Relaxed surfaces of Lu4HfN5 (I4/mmm)

Miller indices refer to the conventional cell with roughly a = 3.3 Å, c = 23.6 Å. A slab's termination, or an adsorbate's site, needn't be the most stable one. Unless it was free, the lattice is the bulk crystal's, which may come from another functional.

A (001) slab (1 Hf, 4 Lu and 5 N atoms), relaxed in r2SCAN with the first 2 atoms held:
10
Lattice="3.3124 0 0 0 3.3124 0 0 0 24.6075" pbc="T T F"
N 1.656 1.656 12.178
Lu 0 0 12.279
Lu 0 0 7.693
N 1.656 1.656 7.731
N 0 0 9.921
Hf 1.656 1.656 9.966
N 0 0 14.62
Lu 1.656 1.656 14.62
Lu 0 0 16.928
N 1.656 1.656 16.91

A (110) slab (5 Hf, 20 Lu and 25 N atoms), relaxed in r2SCAN:
50
Lattice="4.6845 0 0 -2.3422 11.6985 0 0 0 24.609" pbc="T T F"
N 0 2.183 7.647
Lu 0 4.685 7.639
N 2.342 4.661 7.619
N 0 7.038 7.619
Lu 2.342 7.014 7.639
N 2.342 9.515 7.647
Lu 2.342 2.309 7.665
Lu 0 9.389 7.665
N 2.342 0 7.798
Hf 0 0 7.866
N 2.342 2.265 9.94
N 0 4.67 9.905
N 2.342 7.029 9.905
N 0 9.434 9.94
N 0 0 9.974
Hf 2.342 0 10.04
Lu 0 2.353 9.995
Lu 2.342 4.678 9.953
Lu 0 7.021 9.953
Lu 2.342 9.345 9.995
Hf 0 0 12.304
N 2.342 0 12.304
N 0 2.27 12.304
Lu 2.342 2.344 12.304
Lu 0 4.688 12.304
N 2.342 4.674 12.304
N 0 7.024 12.304
Lu 2.342 7.01 12.304
Lu 0 9.354 12.304
N 2.342 9.428 12.304
N 0 0 14.635
Hf 2.342 0 14.569
Lu 0 2.353 14.614
Lu 2.342 9.345 14.614
N 2.342 2.265 14.669
N 0 4.67 14.704
Lu 2.342 4.678 14.656
Lu 0 7.021 14.656
N 2.342 7.029 14.704
N 0 9.434 14.669
Hf 0 0 16.743
N 2.342 0 16.811
Lu 2.342 2.309 16.944
Lu 0 9.389 16.944
N 0 2.183 16.962
Lu 0 4.685 16.97
N 2.342 4.661 16.99
N 0 7.038 16.99
Lu 2.342 7.014 16.97
N 2.342 9.515 16.962

A (112) slab (5 Hf, 20 Lu and 25 N atoms), relaxed in r2SCAN with the first 18 atoms held:
50
Lattice="4.6845 0 0 0 11.9307 0 0 0 26.2657" pbc="T T F"
Lu 0 3.67 11.293
N 2.342 3.65 11.289
N 0 5.981 11.756
Lu 2.342 5.962 11.752
Lu 0 8.267 12.213
N 2.342 8.366 12.233
N 0 10.551 12.671
Hf 2.342 10.551 12.671
N 2.342 0.806 13.108
Lu 0 0.905 13.128
N 0 3.19 13.586
Lu 2.342 3.21 13.589
Lu 0 5.502 14.048
N 2.342 5.522 14.052
Lu 2.342 7.807 14.51
N 0 7.906 14.53
Hf 0 10.091 14.967
N 2.342 10.091 14.967
Lu 0 9.451 7.666
N 2.342 9.554 7.671
N 0 11.493 8.267
Hf 2.342 11.507 8.372
Lu 0 1.836 8.598
N 2.342 1.754 8.557
N 0 4.105 9.013
Lu 2.342 4.105 9.043
Lu 0 6.329 9.504
N 2.342 6.363 9.501
Lu 2.342 8.636 9.81
N 0 8.776 9.801
N 2.342 11.012 10.429
Hf 0 11.023 10.476
N 0 1.313 10.814
Lu 2.342 1.391 10.896
Lu 2.342 0.462 15.393
N 0 0.381 15.452
Lu 0 2.731 15.87
N 2.342 2.713 15.919
N 0 5.081 16.542
Lu 2.342 5.096 16.533
Lu 0 7.435 16.763
N 2.342 7.529 16.793
Hf 2.342 9.68 17.046
N 0 9.658 17.134
N 2.342 11.757 17.677
Lu 0 11.877 17.679
Lu 2.342 2.194 18.136
N 0 2.206 18.162
N 2.342 4.326 18.643
Lu 0 4.318 18.678
